Relaxed structures: TiGe2 on Cd2SeTe(110)

The contact is strained to fit the semiconductor's face, in one or more orientations, and the learned potential PET-MAD chose the terminations. DFT then relaxed each cell, with the semiconductor's middle held.

A periodic cell with two interfaces (Cd44Ge62Se25Te22Ti35), relaxed in r2SCAN:
188
Lattice="-9.0015 0 0 -4.5008 -12.6484 0 4.687 3.9204 39.6594" pbc="T T T"
Te -11.252 -11.068 0
Te -6.751 -11.068 0
Cd -9.002 -6.435 0
Cd -4.501 -6.435 0
Te -6.751 -4.744 0
Te -2.25 -4.744 0
Cd -9.002 -0.111 0
Cd -4.501 -0.111 0
Cd -11.252 -9.375 2.25
Cd -6.751 -9.375 2.25
Se -9.002 -7.905 2.25
Se -4.501 -7.905 2.25
Cd -6.751 -3.051 2.25
Cd -2.25 -3.051 2.25
Se -9.002 -1.581 2.25
Se -4.501 -1.581 2.25
Te -11.252 -11.068 4.5
Te -6.751 -11.068 4.5
Cd -9.002 -6.435 4.5
Cd -4.501 -6.435 4.5
Te -6.751 -4.744 4.5
Te -2.25 -4.744 4.5
Cd -4.501 -0.111 4.5
Cd 0 -0.111 4.5
Cd -6.813 -9.357 6.719
Cd -11.209 -9.322 6.724
Se -4.514 -7.943 6.681
Se -9.003 -1.606 6.744
Se -4.493 -1.645 6.699
Se -9.002 -7.83 6.774
Cd -6.768 -3.103 6.807
Cd -2.243 -3.102 6.809
Cd -4.408 -6.343 8.77
Te -11.149 -11.079 8.889
Cd -4.4 -0.105 8.868
Cd 0.038 -0.01 8.887
Te -6.709 -10.992 8.959
Cd -9.053 -6.412 9.072
Te -6.768 -4.718 9.123
Te -2.231 -4.629 9.19
Cd -6.412 -8.911 10.941
Se -4.014 -7.873 11.049
Se -4.677 -1.619 11.075
Se -8.937 -8.099 11.261
Cd -11.068 -9.844 11.386
Se 0.245 -0.821 11.409
Cd -7.101 -2.896 11.458
Cd -3.951 -4.439 11.613
Se -6.59 -10.948 12.707
Ge -6.544 -5.595 12.794
Ge -1.749 -3.234 12.921
Ti -4.356 -6.854 13.412
Ti -4.096 -1.979 13.437
Ti -8.541 -9.518 13.452
Ti 0.091 0.616 13.454
Ti -8.665 -4.451 13.696
Ge -11.02 -10.739 13.912
Ge -1.984 -5.806 13.934
Ge -6.466 -8.128 14.154
Ge -6.422 -3.094 14.186
Ge -2.027 -0.712 14.26
Ge -4.193 -9.42 14.717
Ge -4.316 0.571 14.74
Ge -8.754 -6.992 14.756
Ge -4.17 -4.423 14.798
Ge 0.3 -1.849 14.778
Ti -6.497 -10.737 15.459
Ti -1.974 -8.244 15.543
Ti -6.472 -5.641 15.555
Ti -1.948 -3.174 15.647
Ti -6.501 -0.606 15.577
Ge -8.723 -9.504 16.266
Ge -4.24 -6.953 16.29
Ge -4.214 -1.893 16.329
Ge 0.26 0.699 16.283
Ge -8.724 -4.443 16.375
Ge -10.98 -10.737 16.933
Ge -6.491 -8.223 16.942
Ge -1.98 -5.7 16.885
Ge -6.467 -3.148 16.974
Ge -1.974 -0.584 16.958
Ti -4.216 -9.457 17.641
Ti -8.726 -6.957 17.661
Ti -4.218 -4.415 17.718
Ti 0.28 -1.879 17.655
Ti -4.248 0.641 17.673
Ge -6.48 -10.729 18.414
Ge -1.979 -8.198 18.412
Ge -6.476 -5.684 18.411
Ge -1.965 -3.155 18.425
Ge -6.485 -0.619 18.425
Ge -8.735 -9.47 19.107
Ge -4.235 -6.946 19.117
Ge -8.721 -4.426 19.142
Ge -4.221 -1.885 19.144
Ge 0.273 0.662 19.131
Ti -6.48 -8.218 19.847
Ti -1.978 -5.678 19.818
Ti -6.476 -3.148 19.85
Ti -1.973 -0.613 19.844
Ti -6.471 1.912 19.817
Ge -4.219 -9.457 20.55
Ge -8.723 -6.95 20.533
Ge 0.266 -1.879 20.545
Ge -4.224 -4.431 20.554
Ge -4.216 0.655 20.558
Ge -1.974 -8.218 21.269
Ge -6.487 -5.682 21.304
Ge -1.975 -3.155 21.286
Ge -6.473 -0.606 21.265
Ge -1.96 1.926 21.272
Ti -8.713 -9.475 22.008
Ti -4.231 -6.942 22.027
Ti -8.74 -4.416 22.026
Ti -4.202 -1.878 22.018
Ti 0.269 0.671 22.067
Ge -1.967 -5.71 22.71
Ge -6.482 -3.119 22.715
Ge -1.97 -0.606 22.73
Ge 2.544 1.908 22.723
Ge -6.459 -8.219 22.777
Ge -8.718 -6.991 23.335
Ge -4.206 -9.442 23.441
Ge -4.232 -4.456 23.364
Ge 0.282 -1.84 23.388
Ge -4.22 0.625 23.42
Ti -1.94 -3.11 24.111
Ti -1.946 1.87 24.139
Ti -6.455 -0.64 24.204
Ti -1.958 -8.17 24.253
Ti -6.535 -5.741 24.258
Ge -8.642 -9.534 24.911
Ge 0.251 -4.396 24.898
Ge -4.137 -1.923 24.911
Ge -4.293 -6.903 24.994
Ge 0.248 0.664 25.009
Ge -6.434 -3.253 25.373
Ge -1.987 -5.521 25.494
Ge 2.536 1.901 25.476
Ge -1.956 -0.631 25.787
Ge -6.475 -8.25 25.854
Ti -8.821 -6.984 25.986
Ti -4.187 -4.346 26.146
Ti -4.123 -9.42 26.229
Ti 0.35 -1.982 26.164
Ti -4.337 0.658 26.253
Te -1.909 -8.205 27.183
Te -6.357 -0.946 27.156
Cd -6.649 -5.576 27.548
Se 0.225 -3.702 28.227
Cd -1.941 -5.322 28.321
Cd -1.896 0.263 28.31
Se -4.015 1.999 28.49
Se -4.358 -4.123 28.577
Se -0.027 2.272 28.614
Cd 2.419 1.344 28.831
Te -6.64 -6.975 30.323
Te -2.013 -7.098 30.636
Cd -8.716 -8.816 30.657
Cd -4.414 -8.631 30.684
Cd 0.302 -2.627 30.686
Cd -4.345 -2.499 30.827
Te -1.992 -1.001 30.781
Te -6.558 -0.791 30.809
Cd -6.58 -5.593 32.793
Cd -2.043 -5.451 32.913
Se 0.229 -4.043 32.95
Cd -2.042 0.88 32.892
Se -4.289 2.357 32.895
Se 0.162 2.416 32.879
Se -4.344 -4.074 32.97
Cd 2.415 0.962 32.99
Cd -8.815 -8.839 35.159
Cd -4.315 -8.839 35.159
Te -6.565 -7.147 35.159
Te -2.064 -7.147 35.159
Cd -4.314 -2.515 35.159
Cd 0.186 -2.515 35.159
Te -2.064 -0.823 35.159
Te 2.437 -0.823 35.159
Cd -6.565 -5.455 37.409
Cd -2.064 -5.455 37.409
Se -4.314 -3.984 37.409
Se 0.186 -3.984 37.409
Cd -2.064 0.87 37.409
Cd 2.437 0.87 37.409
Se -4.314 2.34 37.409
Se 0.186 2.34 37.409

A periodic cell with two interfaces (Cd43Ge63Se24Te21Ti37), relaxed in r2SCAN:
188
Lattice="-9.0015 0 0 -4.5008 -12.6484 0 -2.131 1.5985 39.5497" pbc="T T T"
Te -11.252 -11.068 0
Te -6.751 -11.068 0
Cd -9.002 -6.435 0
Cd -4.501 -6.435 0
Te -6.751 -4.744 0
Te -2.25 -4.744 0
Cd -9.002 -0.111 0
Cd -4.501 -0.111 0
Cd -11.252 -9.375 2.25
Cd -6.751 -9.375 2.25
Se -9.002 -7.905 2.25
Se -4.501 -7.905 2.25
Cd -6.751 -3.051 2.25
Cd -2.25 -3.051 2.25
Se -9.002 -1.581 2.25
Se -4.501 -1.581 2.25
Te -11.252 -11.068 4.5
Te -6.751 -11.068 4.5
Cd -9.002 -6.435 4.5
Cd -4.501 -6.435 4.5
Te -6.751 -4.744 4.5
Te -2.25 -4.744 4.5
Cd -9.002 -0.111 4.5
Cd -4.501 -0.111 4.5
Se -8.987 -7.992 6.666
Se -4.47 -7.886 6.732
Se -8.97 -1.636 6.697
Se -4.532 -1.571 6.742
Cd -11.271 -9.458 6.815
Cd -6.686 -9.358 6.759
Cd -6.732 -3.131 6.821
Cd -2.279 -3.036 6.788
Cd -8.87 -6.202 8.552
Cd -4.643 -6.175 8.771
Te -6.633 -11.195 8.891
Cd -8.789 -0.106 8.852
Cd -4.537 -0.008 8.947
Te -11.218 -4.754 9.035
Te -11.228 -10.866 9.22
Te -6.816 -4.521 9.258
Se -4.25 -1.822 10.946
Se -8.555 -8.628 11.029
Se -5.136 -7.699 11.031
Se -9.04 -1.158 11.364
Cd -6.262 -10.414 11.55
Cd -11.308 -8.705 11.544
Cd -10.913 -3.18 11.488
Ti -7.202 -6.975 12.342
Ge -10.938 -5.942 12.603
Ge -6.55 -3.947 12.791
Ge -10.936 -11.204 12.896
Ti -8.844 -9.722 13.347
Ti -4.143 -7.193 13.318
Ti -4.489 -2.241 13.284
Ti -8.746 0.371 13.315
Ti -8.884 -4.739 13.536
Ge -4.189 -4.725 13.787
Ge -4.183 0.307 13.828
Ge -13.226 -9.724 13.939
Ge -8.798 -2.119 14.122
Ge -6.531 -10.981 14.233
Ge -8.897 -7.229 14.205
Ge -11.109 -3.311 14.473
Ge -6.53 -0.82 14.625
Ge -11.043 -8.497 14.702
Ge -6.421 -5.924 14.656
Ti -6.496 -8.489 15.356
Ti -11.005 -5.913 15.445
Ti -2.056 -0.836 15.426
Ti -6.593 -3.342 15.493
Ti -11.062 -10.971 15.61
Ge -8.729 -9.754 16.131
Ge -4.263 -7.191 16.14
Ge -4.287 -2.165 16.124
Ge -8.85 0.44 16.133
Ge -8.799 -4.654 16.223
Ge -4.255 0.396 16.773
Ge -13.307 -9.717 16.857
Ge -8.769 -7.214 16.906
Ge -4.263 -4.666 16.863
Ge -8.814 -2.093 16.863
Ti -6.545 -10.989 17.549
Ti -6.521 -5.92 17.478
Ti -11.049 -3.39 17.508
Ti -6.528 -0.845 17.487
Ti -11.03 -8.469 17.563
Ge -6.524 -8.451 18.248
Ge -11.033 -10.991 18.325
Ge -11.029 -5.928 18.276
Ge -6.539 -3.379 18.274
Ge -2.051 -0.861 18.26
Ge -8.777 -9.727 19.042
Ge -4.277 -7.188 19.028
Ge -4.288 -2.129 19
Ge -8.784 -4.666 19.062
Ge -8.801 0.409 19.058
Ti -13.277 -9.714 19.738
Ti -4.272 -4.654 19.727
Ti -8.785 -2.125 19.737
Ti -4.278 0.393 19.729
Ti -8.787 -7.199 19.766
Ge -6.536 -10.979 20.396
Ge -11.034 -8.469 20.433
Ge -6.527 -5.925 20.374
Ge -11.041 -3.377 20.388
Ge -6.526 -0.865 20.389
Ge -6.525 -8.451 21.195
Ge -11.034 -5.922 21.162
Ge -6.531 -3.396 21.213
Ge -2.04 -0.846 21.185
Ge -11.03 -11 21.251
Ti -4.285 -2.128 21.846
Ti -8.771 -9.712 21.905
Ti -4.279 -7.196 21.873
Ti -8.787 -4.652 21.877
Ti -8.79 0.392 21.931
Ge -13.261 -9.72 22.632
Ge -8.758 -7.182 22.596
Ge -4.278 -4.661 22.573
Ge -8.778 -2.125 22.599
Ge -4.282 0.4 22.644
Ge -6.522 -10.939 23.232
Ge -10.988 -8.491 23.28
Ge -6.504 -5.899 23.286
Ge -11.068 -3.391 23.259
Ge -6.524 -0.89 23.294
Ti -6.554 -8.43 24.03
Ti -11.036 -5.928 23.961
Ti -2.047 -0.82 23.992
Ti -6.531 -3.393 24.13
Ti -11.036 -11.003 24.151
Ge -4.293 -7.258 24.716
Ge -8.791 -4.627 24.744
Ge -4.174 -2.269 24.845
Ge -8.828 0.464 24.857
Ge -8.761 -9.667 24.966
Ge -4.218 0.217 25.312
Ge -8.729 -7.14 25.389
Ge -9.001 -2.065 25.423
Ge -4.247 -4.824 25.514
Ge -13.268 -9.615 25.826
Ti -6.565 -11.003 25.943
Ti -10.971 -8.248 26.001
Ti -11.01 -3.819 26.049
Ti -6.566 -0.831 26.011
Ti -6.55 -5.799 26.086
Te -6.469 -3.286 27.087
Ti -9.541 -10.94 27.182
Cd -3.283 -1.917 27.799
Se -11.034 -5.889 27.879
Cd -13.159 -7.892 28.026
Cd -8.926 -8.02 28.057
Cd -9.379 -2.556 28.076
Se -6.807 0.374 28.214
Se -2.792 0.906 28.218
Se -6.542 -6.678 28.49
Te -4.312 -3.08 30.379
Te -13.319 -9.388 30.505
Cd -11.167 -4.914 30.484
Cd -6.462 -4.906 30.544
Te -9.028 -9.335 30.62
Cd -11.165 -11.165 30.738
Cd -6.676 -10.855 30.746
Te -8.813 -3.306 30.669
Cd -4.327 -1.55 32.73
Cd -13.384 -7.789 32.808
Se -11.183 -6.276 32.8
Se -6.612 -6.314 32.83
Cd -8.909 -1.435 32.803
Se -11.137 0.043 32.768
Cd -8.919 -7.667 32.881
Se -6.603 -0.071 32.851
Cd -11.133 -11.161 35.05
Cd -6.632 -11.161 35.05
Te -13.383 -9.469 35.05
Te -8.882 -9.469 35.05
Cd -11.133 -4.837 35.05
Cd -6.632 -4.837 35.05
Te -8.882 -3.145 35.05
Te -4.381 -3.145 35.05
Cd -13.383 -7.777 37.3
Cd -8.882 -7.777 37.3
Se -11.133 -6.306 37.3
Se -6.632 -6.306 37.3
Cd -8.882 -1.452 37.3
Cd -4.381 -1.452 37.3
Se -11.133 0.018 37.3
Se -6.632 0.018 37.3

A periodic cell with two interfaces (Cd42Ge63Se25Te21Ti38), relaxed in r2SCAN:
189
Lattice="-4.5008 6.3242 0 -13.5023 -6.3242 0 4.8641 1.5457 39.4372" pbc="T T T"
Te -11.252 -4.744 0
Cd -13.502 -0.111 0
Cd -9.002 -0.111 0
Cd -4.501 -0.111 0
Te -11.252 1.58 0
Te -6.751 1.581 0
Te -2.25 1.581 0
Cd -4.501 6.213 0
Cd -11.252 -3.051 2.25
Cd -6.751 -3.051 2.25
Se -13.502 -1.581 2.25
Se -9.002 -1.581 2.25
Se -4.501 -1.581 2.25
Cd -6.751 3.273 2.25
Cd -2.25 3.273 2.25
Se -4.501 4.743 2.25
Te -11.252 -4.744 4.5
Cd -13.502 -0.111 4.5
Cd -9.002 -0.111 4.5
Cd -4.501 -0.111 4.5
Te -11.252 1.581 4.5
Te -6.751 1.581 4.5
Te -2.25 1.581 4.5
Cd -4.501 6.213 4.5
Se -4.434 -1.808 6.564
Cd -6.856 -3.022 6.693
Se -9.109 -1.594 6.704
Cd -11.412 -3.068 6.763
Se -13.543 -1.464 6.803
Cd -6.592 3.143 6.849
Cd -2.182 3.279 6.771
Se -4.467 4.712 6.765
Cd -4.489 0.066 8.294
Cd -9.077 0.327 8.472
Cd -13.691 0.188 8.946
Cd -0.059 -0.17 9.013
Te -2.301 1.579 9.026
Te -11.309 1.826 9.03
Te -11.506 -4.593 9.095
Te -6.651 1.492 9.19
Se -14.397 -1.344 11.26
Se -9.129 -3.916 11.716
Cd -6.551 -2.963 11.701
Cd -1.384 2.182 11.685
Se -4.644 5.158 11.66
Cd -5.39 1.378 11.949
Se -8.028 3.434 11.89
Cd -12.052 -4.1 12.072
Se -10.678 0.351 12.064
Ti -13.288 0.137 12.946
Ge -7.174 -0.455 12.999
Ge -2.941 0.22 13.125
Ti -2.638 4.85 13.128
Ti -8.963 1.585 13.354
Ti -6.093 4.131 13.587
Ti -4.833 -1.544 13.73
Ti -0.34 0.567 13.775
Ti -9.595 -3.371 14.029
Ge -3.943 2.587 13.995
Ge -12.051 -1.777 14.071
Ge -9.718 -0.825 14.359
Ge -15.554 0.658 14.377
Ge -11.005 2.743 14.631
Ge -1.252 2.872 14.568
Ge -5.808 0.608 14.913
Ge -12.751 0.79 15.375
Ge -8.054 2.876 15.412
Ge -4.104 4.875 15.371
Ti -12.1 -3.671 15.719
Ti -7.567 -1.442 15.67
Ti -3.11 0.65 15.674
Ti -14.406 -1.409 16.114
Ti -9.893 0.823 16.305
Ti -5.451 2.765 16.323
Ge -4.809 -1.464 16.425
Ge -0.385 0.7 16.414
Ge -9.383 -3.466 16.513
Ge -11.666 -1.36 16.904
Ge -2.686 2.862 16.931
Ge -7.255 0.704 17.068
Ge -15.586 0.644 17.16
Ge -6.577 4.914 17.196
Ge -11.065 2.866 17.267
Ge -8.983 -1.379 17.882
Ge -4.448 0.706 17.902
Ge 0.047 2.827 17.869
Ti -12.831 0.728 18.024
Ti -3.852 4.913 18.047
Ti -8.335 2.812 18.097
Ti -10.73 -3.527 18.705
Ti -6.193 -1.381 18.747
Ti -1.689 0.704 18.704
Ge -1.055 4.937 18.811
Ge -10.078 0.733 18.899
Ge -5.557 2.828 18.914
Ge -7.961 -3.509 19.542
Ge -3.429 -1.387 19.521
Ge 1.042 0.697 19.477
Ge -11.809 -1.368 19.627
Ge -2.818 2.82 19.674
Ge -7.297 0.712 19.751
Ge -14.223 0.721 20.273
Ge -9.688 2.822 20.349
Ge -5.173 4.924 20.351
Ti -9.083 -1.389 20.505
Ti -4.566 0.717 20.531
Ti -0.057 2.822 20.496
Ti -2.408 4.936 21.088
Ti -11.434 0.706 21.157
Ti -6.924 2.828 21.156
Ge -10.811 -3.477 21.304
Ge -1.801 0.715 21.328
Ge -6.337 -1.416 21.379
Ge -13.192 -1.371 21.904
Ge -8.68 0.685 21.997
Ge -4.176 2.821 22.052
Ge -8.089 -3.534 22.226
Ge -3.555 -1.387 22.203
Ge 0.965 0.728 22.18
Ge -1.433 2.84 22.729
Ge -10.431 -1.39 22.775
Ge -5.879 0.693 22.801
Ti -14.323 0.699 22.895
Ti -9.72 2.821 22.965
Ti -5.294 4.966 22.99
Ti 1.283 2.912 23.481
Ti -7.676 -1.439 23.641
Ti -3.091 0.706 23.62
Ge -2.594 4.937 23.696
Ge -11.501 0.793 23.814
Ge -6.984 2.822 23.762
Ge -4.933 -1.334 24.547
Ge -0.326 0.774 24.488
Ge -9.786 -3.74 24.556
Ge -13.26 -1.234 24.598
Ge -8.657 0.626 24.692
Ge -4.194 2.715 24.872
Ge -6.536 -3.303 25.252
Ge -2.143 -1.403 25.337
Ti -1.471 2.902 25.288
Ti -10.582 -1.356 25.35
Ti -5.994 0.836 25.381
Ge -1.82 6.434 25.6
Ti -8.449 2.833 25.855
Ti -3.959 5.014 25.955
Ti -12.827 0.867 26.112
Ge 0.934 3.326 26.192
Ge -8.574 -2.705 26.425
Ge -2.517 0.864 26.434
Te -10.223 0.746 27.215
Se -6.706 2.084 27.46
Cd -1.772 4.145 27.844
Ti -6.477 4.584 27.881
Se -4.044 -0.278 28.157
Cd -11.454 -1.735 28.278
Se -4.297 5.643 28.394
Se -13.548 -0.013 28.48
Te -6.402 -2.945 30.137
Cd -4.18 1.319 30.397
Te -1.85 2.917 30.411
Te -10.911 -3.296 30.486
Cd 0.387 1.23 30.459
Cd -12.946 1.542 30.537
Te -6.314 3.279 30.51
Cd -8.719 1.958 31.01
Cd -6.424 -1.586 32.58
Cd -1.826 4.711 32.591
Cd -10.962 -1.511 32.667
Se -8.681 -0.052 32.712
Se -4.19 -0.053 32.721
Se 0.341 6.299 32.713
Cd -1.879 -1.404 32.758
Se 0.45 -0.107 32.761
Te -6.388 -3.198 34.937
Cd -13.139 1.435 34.937
Cd -8.638 1.435 34.937
Cd -4.137 1.435 34.937
Cd 0.363 1.435 34.937
Te -6.388 3.126 34.937
Te -1.887 3.126 34.937
Te 2.614 3.126 34.937
Cd -10.889 -1.505 37.187
Cd -6.388 -1.505 37.187
Cd -1.887 -1.505 37.187
Se -8.638 -0.035 37.187
Se -4.137 -0.035 37.187
Se 0.363 -0.035 37.187
Cd -1.887 4.819 37.187
Se 0.363 6.289 37.187

A periodic cell with two interfaces (Cd44Ge77Se26Te21Ti41), relaxed in r2SCAN:
209
Lattice="-9.0015 0 0 -4.5008 -12.6484 0 -2.2387 -1.8882 42.6751" pbc="T T T"
Te -11.252 -11.068 0
Te -6.751 -11.068 0
Cd -9.002 -6.435 0
Cd -4.501 -6.435 0
Te -6.751 -4.744 0
Te -2.25 -4.744 0
Cd -9.002 -0.111 0
Cd -4.501 -0.111 0
Cd -11.252 -9.375 2.25
Cd -6.751 -9.375 2.25
Se -9.002 -7.905 2.25
Se -4.501 -7.905 2.25
Cd -6.751 -3.051 2.25
Cd -2.25 -3.051 2.25
Se -9.002 -1.581 2.25
Se -4.501 -1.581 2.25
Cd -13.502 -12.76 4.5
Cd -9.002 -12.76 4.5
Te -11.252 -11.068 4.5
Te -6.751 -11.068 4.5
Cd -9.001 -6.435 4.5
Cd -4.501 -6.435 4.5
Te -6.751 -4.744 4.5
Te -2.25 -4.744 4.5
Cd -6.681 -9.27 6.627
Se -9.009 -7.985 6.641
Cd -11.34 -9.313 6.711
Se -8.994 -1.632 6.716
Se -4.499 -1.643 6.737
Se -4.512 -7.792 6.775
Cd -6.759 -3.151 6.845
Cd -2.227 -3.089 6.808
Cd -9.005 -12.464 8.625
Cd -8.904 -6.508 8.818
Cd -13.647 -12.779 8.912
Te -11.399 -11.083 8.896
Te -6.721 -10.903 8.875
Te -2.182 -4.911 8.998
Cd -4.554 -6.372 9.099
Te -6.817 -4.678 9.209
Se -9.584 -1.637 11.046
Cd -6.871 -9.395 11.234
Se -4.459 -8.107 11.242
Se -9.082 -7.806 11.16
Cd -11.205 -9.744 11.32
Se -8.915 -12.484 11.447
Se -4.23 -3.239 11.481
Cd -6.967 -2.98 11.67
Cd -10.769 -5.11 11.812
Ti -2.676 -1.421 12.356
Ge -12.607 -11.575 13.39
Ge -8.613 -4.269 13.364
Ti -8.761 -11.562 13.72
Ti -4.304 -9.073 13.66
Ti -8.918 -6.815 13.691
Ti -8.789 -1.446 13.659
Ge -6.146 -12.079 13.801
Ge -10.455 -9.161 13.824
Ge -7.286 -9.193 13.844
Ge -2.881 -6.66 13.754
Ge -6.357 -5.748 13.844
Ti -4.287 -4.073 13.817
Ge -5.918 -1.25 13.776
Ge -1.923 -3.014 14.223
Ge -10.497 -11.62 15.707
Ge -5.91 -4.004 15.848
Ti -4.382 -1.629 15.831
Ti -13.417 -11.677 15.921
Ge -11.914 -9.193 15.915
Ti -8.889 -9.173 15.889
Ge -5.762 -9.074 15.854
Ge -7.479 -6.769 15.92
Ti -4.367 -6.656 15.882
Ge -10.384 -6.541 15.865
Ti -8.861 -4.073 15.935
Ge -7.365 -1.641 15.878
Ge -7.476 -11.801 15.961
Ge -3.033 -4.278 16.05
Ge -1.179 -1.415 15.994
Ge -9.665 -12.966 17.973
Ge -9.668 -7.925 18.049
Ge -5.205 -5.393 18.021
Ti -6.628 -12.964 18.12
Ge -12.585 -12.938 18.066
Ti -11.142 -10.459 18.055
Ge -5.171 -10.467 18.066
Ge -8.125 -10.398 18.069
Ti -6.622 -7.912 18.08
Ge -3.617 -7.837 18.078
Ti -11.098 -5.388 18.133
Ge -8.107 -5.355 18.077
Ge -9.66 -2.903 18.095
Ti -6.638 -2.866 18.085
Ge -3.603 -2.766 18.072
Ti -11.114 -12.96 20.215
Ge -8.145 -12.929 20.218
Ge -12.61 -10.393 20.227
Ge -9.657 -10.448 20.232
Ti -6.632 -10.429 20.223
Ti -11.127 -7.892 20.223
Ge -8.123 -7.882 20.237
Ti -6.622 -5.368 20.241
Ge -3.636 -5.349 20.233
Ge -5.142 -2.852 20.228
Ge -8.108 -2.825 20.246
Ti -2.136 -2.838 20.235
Ge -14.148 -12.987 20.25
Ge -5.151 -7.915 20.254
Ge -9.632 -5.406 20.266
Ge -11.897 -11.718 22.384
Ti -8.882 -11.695 22.399
Ge -5.849 -11.661 22.391
Ge -7.397 -9.189 22.399
Ti -4.374 -9.163 22.422
Ge -10.371 -9.143 22.4
Ge -11.891 -6.658 22.393
Ti -8.878 -6.642 22.429
Ge -5.885 -6.617 22.419
Ge -10.357 -4.07 22.398
Ge -7.39 -4.136 22.423
Ti -4.409 -4.112 22.397
Ti -8.869 -1.576 22.41
Ge -5.893 -1.559 22.388
Ge -2.907 -1.588 22.378
Ti -4.357 -6.659 24.534
Ge -2.917 -4.148 24.529
Ti -4.399 -1.561 24.495
Ge -10.36 -1.53 24.541
Ti -13.384 -11.702 24.554
Ge -10.377 -11.681 24.551
Ge -7.387 -11.734 24.556
Ge -11.899 -9.192 24.581
Ti -8.876 -9.21 24.552
Ge -5.856 -9.136 24.598
Ge -7.432 -6.703 24.614
Ge -10.362 -6.583 24.6
Ti -8.897 -4.087 24.563
Ge -5.867 -4.091 24.607
Ge -7.394 -1.59 24.62
Ge -3.592 -2.723 26.628
Ge -9.625 -12.975 26.706
Ti -6.697 -13.008 26.736
Ge -5.138 -10.493 26.737
Ti -11.09 -10.402 26.743
Ge -9.574 -8.021 26.741
Ge -5.242 -5.621 26.726
Ti -11.226 -5.285 26.749
Ge -9.682 -2.794 26.735
Ge -12.649 -12.936 26.78
Ge -8.009 -10.433 26.757
Ti -6.616 -7.937 26.823
Ge -12.481 -7.771 26.792
Ge -8.199 -5.303 26.762
Ti -6.599 -2.878 26.782
Ge -4.502 -4.115 28.531
Ti -11.118 -12.846 28.847
Ge -9.485 -10.484 28.809
Ge -12.677 -10.407 28.825
Ge -9.813 -5.52 28.839
Ge -8.245 -7.935 28.906
Ge -8.184 -2.975 28.935
Ti -2.124 -2.922 28.874
Ti -6.532 -10.158 28.982
Ti -10.981 -8.092 28.973
Ge -4.796 -7.953 28.96
Ti -6.836 -5.337 28.964
Ge -4.323 -1.394 29.03
Te -6.284 -12.908 29.493
Se -7.414 -1.379 30.786
Cd -4.1 -6.07 30.868
Cd -8.906 -11.087 31.347
Se -6.541 -4.74 31.301
Cd -13.076 -11.276 31.351
Se -11.041 -9.317 31.435
Se -11.323 -3.799 31.408
Se -6.529 -9.765 31.538
Cd -9.139 -5.349 31.464
Te -8.957 -12.938 33.488
Cd -2.287 -2.164 33.487
Te -13.687 -12.839 33.671
Te -4.353 -6.664 33.693
Cd -6.618 -8.258 33.752
Cd -6.851 -1.684 33.839
Te -8.956 -6.741 33.856
Cd -11.21 -8.387 33.951
Cd -8.925 -11.367 35.852
Cd -8.984 -4.873 35.948
Cd -4.458 -4.916 35.896
Se -11.233 -3.417 35.89
Se -6.717 -3.419 35.872
Cd -13.56 -11.242 35.968
Se -11.217 -9.954 36.049
Se -6.771 -9.791 35.958
Te -13.491 -12.956 38.175
Te -8.99 -12.956 38.175
Cd -11.24 -8.324 38.175
Cd -6.739 -8.324 38.175
Te -8.99 -6.632 38.175
Te -4.489 -6.632 38.175
Cd -6.739 -1.999 38.175
Cd -2.239 -1.999 38.175
Cd -13.491 -11.263 40.425
Cd -8.99 -11.263 40.425
Se -11.24 -9.793 40.425
Se -6.739 -9.793 40.425
Cd -8.99 -4.939 40.425
Cd -4.489 -4.939 40.425
Se -11.24 -3.469 40.425
Se -6.74 -3.469 40.425
